Relaxed surfaces of ZrNb5C5 (C2/m)

Miller indices refer to the conventional cell with roughly a = 10.1 Å, b = 4.6 Å, c = 6.4 Å, beta = 108.5°. A slab's termination, or an adsorbate's site, needn't be the most stable one. Unless it was free, the lattice is the bulk crystal's, which may come from another functional.

A (010) slab (25 C, 25 Nb and 5 Zr atoms), relaxed in r2SCAN:
55
Lattice="6.3416 0 0 3.2032 9.5155 0 0 0 24.0726" pbc="T T F"
C 4.737 1.682 7.426
C 1.602 4.758 7.383
C 4.808 7.834 7.426
Zr 0 0 7.519
C 1.624 1.639 7.498
C 7.92 7.877 7.498
Nb 3.171 0 7.687
Nb 3.123 3.09 7.673
Nb 6.427 3.104 7.656
Nb 3.117 6.412 7.656
Nb 6.421 6.425 7.673
C 0 0 9.729
Nb 1.584 1.593 9.793
Nb 4.791 1.612 9.822
C 6.338 3.119 9.778
C 3.214 3.152 9.776
Zr 1.602 4.758 9.821
Nb 4.772 4.758 9.752
C 3.207 6.397 9.778
C 6.331 6.364 9.776
Nb 4.754 7.904 9.822
Nb 7.961 7.922 9.793
Zr 0 0 12.036
Nb 3.171 0 12.036
C 1.621 1.62 12.036
C 4.728 1.602 12.036
Nb 3.15 3.109 12.036
Nb 6.375 3.129 12.036
C 1.602 4.758 12.036
Nb 3.17 6.387 12.036
Nb 6.395 6.406 12.036
C 4.817 7.914 12.036
C 7.924 7.896 12.036
C 0 0 14.344
Nb 1.584 1.593 14.28
Nb 4.791 1.612 14.251
C 6.338 3.119 14.295
C 3.214 3.152 14.296
Zr 1.602 4.758 14.251
Nb 4.772 4.758 14.321
C 3.207 6.397 14.295
C 6.331 6.364 14.296
Nb 4.754 7.904 14.251
Nb 7.961 7.922 14.28
Nb 3.171 0 16.386
Nb 3.123 3.09 16.4
Nb 6.427 3.104 16.416
Nb 3.117 6.412 16.416
Nb 6.421 6.425 16.4
Zr 0 0 16.554
C 1.624 1.639 16.574
C 4.737 1.682 16.647
C 4.808 7.834 16.647
C 7.92 7.877 16.574
C 1.602 4.758 16.689

A (20-1) slab (15 C, 15 Nb and 3 Zr atoms), relaxed in r2SCAN with the first 11 atoms held:
33
Lattice="4.5363 0 0 2.2681 6.716 0 0 0 26.3541" pbc="T T F"
Nb 2.268 2.266 11.993
Zr 0 0 12.069
C 2.268 0 12.069
C 4.536 2.276 12.085
C 2.268 4.44 12.053
Nb 4.536 4.45 12.145
Nb 4.536 2.238 14.315
Nb 2.268 4.527 14.305
C 4.536 4.486 14.269
Nb 4.536 6.664 14.326
C 2.268 6.706 14.362
C 4.536 2.251 7.526
Zr 2.268 2.251 7.588
C 2.268 4.53 7.57
C 4.536 6.653 7.55
Nb 2.268 6.669 7.71
Nb 4.536 4.491 7.786
C 4.536 0.01 9.782
C 2.268 2.232 9.837
Nb 4.536 2.219 9.848
Nb 2.268 4.463 9.841
Nb 2.268 0.056 9.856
Nb 4.536 0.015 16.476
Zr 4.536 4.465 16.508
C 2.268 0.028 16.602
Nb 2.268 2.227 16.584
C 4.536 2.206 16.573
C 2.268 4.472 16.603
Nb 2.268 0.002 18.653
Nb 4.536 2.323 18.672
Nb 2.268 4.361 18.683
C 2.268 2.211 18.838
C 4.536 4.492 18.908
